Relaxed surfaces of Ba2ThO4 (Pbca)

Miller indices refer to the conventional cell with roughly a = 6.3 Å, b = 6.3 Å, c = 13.6 Å. A slab's termination, or an adsorbate's site, needn't be the most stable one. Unless it was free, the lattice is the bulk crystal's, which may come from another functional.

A (001) slab (8 Ba, 16 O and 4 Th atoms), relaxed in r2SCAN:
28
Lattice="6.4078 0 0 0 6.4204 0 0 0 27.0725" pbc="T T F"
Ba 3.501 3.385 8.008
O 6.093 3.811 7.964
O 2.889 5.819 7.964
Ba 0.298 6.246 8.008
O 5.185 1.237 9.707
O 1.981 1.973 9.707
Th 3.217 0.014 10.101
Th 0.013 3.196 10.101
O 4.404 4.423 10.428
O 1.2 5.208 10.428
Ba 6.179 0.088 12.242
Ba 2.975 3.122 12.242
O 3.459 0.535 12.355
O 0.255 2.676 12.355
O 3.459 3.745 14.717
O 0.255 5.886 14.717
Ba 6.179 3.298 14.83
Ba 2.975 6.332 14.83
O 4.404 1.213 16.645
O 1.2 1.997 16.645
Th 3.217 3.224 16.972
Th 0.013 6.406 16.972
O 5.185 4.448 17.366
O 1.981 5.183 17.366
Ba 3.501 0.174 19.064
O 6.093 0.601 19.108
O 2.889 2.609 19.108
Ba 0.298 3.036 19.064

A (010) slab (16 Ba, 32 O and 8 Th atoms), relaxed in r2SCAN with the first 24 atoms held:
56
Lattice="6.4204 0 0 0 13.6144 0 0 0 28.08" pbc="T T F"
Ba 3.149 2.118 12.207
Ba 6.359 4.69 12.207
O 2.643 9.04 12.196
O 5.853 11.382 12.196
Th 0 0 12.438
Th 3.21 6.807 12.438
O 0.567 2.233 12.68
O 3.777 4.575 12.68
Ba 0.062 8.925 12.669
Ba 3.272 11.497 12.669
O 4.551 0.419 13.772
O 1.34 6.389 13.772
O 4.551 7.226 14.308
O 1.34 13.196 14.308
Ba 0.062 2.118 15.411
Ba 3.272 4.69 15.411
O 0.567 9.04 15.4
O 3.777 11.382 15.4
Th 3.21 0 15.642
Th 0 6.807 15.642
O 2.643 2.233 15.884
O 5.853 4.575 15.884
Ba 3.149 8.925 15.873
Ba 6.359 11.497 15.873
O 4.334 6.968 8.308
O 1.124 13.453 8.308
Ba 0.126 2.057 9.163
Ba 3.336 4.75 9.163
Th 6.278 6.866 9.261
Th 3.067 13.556 9.261
O 0.48 8.991 9.368
O 3.69 11.431 9.368
O 2.668 2.219 9.515
O 5.878 4.588 9.515
Ba 3.067 8.946 9.483
Ba 6.277 11.476 9.483
O 5.063 0.433 10.542
O 1.853 6.374 10.542
O 5.154 7.108 11.184
O 1.944 13.314 11.184
O 5.154 0.301 16.896
O 1.944 6.507 16.896
O 5.063 7.24 17.538
O 1.853 13.181 17.538
Ba 3.067 2.139 18.597
Ba 6.277 4.669 18.597
O 2.668 9.026 18.565
O 5.878 11.395 18.565
O 0.48 2.184 18.712
O 3.69 4.623 18.712
Th 6.278 0.058 18.819
Th 3.067 6.749 18.819
Ba 0.126 8.864 18.917
Ba 3.336 11.558 18.917
O 4.334 0.161 19.772
O 1.124 6.646 19.772

A (110) slab (24 Ba, 48 O and 12 Th atoms), relaxed in r2SCAN with the first 28 atoms held:
84
Lattice="9.0709 0 0 0 13.6144 0 0 0 28.2823" pbc="T T F"
O 7.011 4.575 12.435
O 9.047 7.226 12.631
O 2.818 9.04 12.778
Ba 6.661 11.497 12.8
Ba 2.038 11.497 12.887
O 0.354 0.419 13.01
Th 2.245 6.807 13.007
Th 6.781 6.807 13.007
O 4.137 13.196 13.005
Ba 2.452 2.118 13.127
Ba 6.901 2.118 13.215
O 1.673 4.575 13.237
O 4.515 6.389 13.384
O 6.551 9.04 13.579
O 4.739 2.233 14.703
O 6.775 13.196 14.899
O 0.546 11.382 15.046
Ba 4.389 8.925 15.068
Ba 8.837 8.925 15.155
Th 4.509 0 15.275
Th 9.044 0 15.275
O 7.153 6.389 15.278
O 1.864 7.226 15.272
Ba 0.18 4.69 15.395
O 8.472 2.233 15.504
Ba 4.628 4.69 15.482
O 2.243 0.419 15.651
O 4.278 11.382 15.847
Ba 2.057 11.549 8.397
O 4.821 0.318 8.503
Th 2.277 6.795 8.528
Th 6.787 6.852 8.525
O 4.526 7.03 8.5
Ba 6.68 11.523 8.461
O 8.912 12.751 8.549
O 7.076 9.058 8.606
Ba 2.464 2.188 8.729
O 2.492 4.615 8.736
Ba 6.865 2.114 8.757
O 0.003 6.676 8.902
O 6.664 4.614 9.001
O 2.141 9.105 8.968
O 0.173 2.141 9.928
O 2.25 13.097 10.37
O 5.128 11.397 10.481
Ba 4.39 8.909 10.601
Ba 9.008 8.898 10.551
Ba 4.634 4.804 10.717
O 2.546 6.682 10.722
O 6.49 7.135 10.717
Th 4.516 13.602 10.711
Th 9.065 13.573 10.712
Ba 9.065 4.705 10.762
O 3.925 2.25 10.873
O 6.804 0.502 10.959
O 8.802 11.385 11.362
O 2.488 4.577 16.921
O 4.486 7.309 17.323
O 7.365 9.058 17.41
Ba 2.225 11.513 17.521
O 4.8 0.328 17.565
Th 2.224 6.766 17.57
Th 6.773 6.795 17.572
Ba 6.655 11.611 17.566
O 8.744 13.489 17.561
Ba 2.282 2.09 17.731
Ba 6.9 2.101 17.681
O 6.161 4.59 17.801
O 9.039 6.29 17.912
O 2.045 8.949 18.354
O 0.078 2.298 19.314
O 4.625 11.421 19.281
O 2.215 13.484 19.381
Ba 4.425 8.921 19.525
O 8.798 11.423 19.546
Ba 8.825 8.995 19.553
O 4.213 2.251 19.676
O 2.378 5.944 19.734
Th 4.502 0.045 19.758
O 6.763 0.222 19.782
Ba 4.609 4.716 19.822
O 6.469 7.125 19.779
Th 9.012 13.602 19.754
Ba 0.162 4.742 19.885
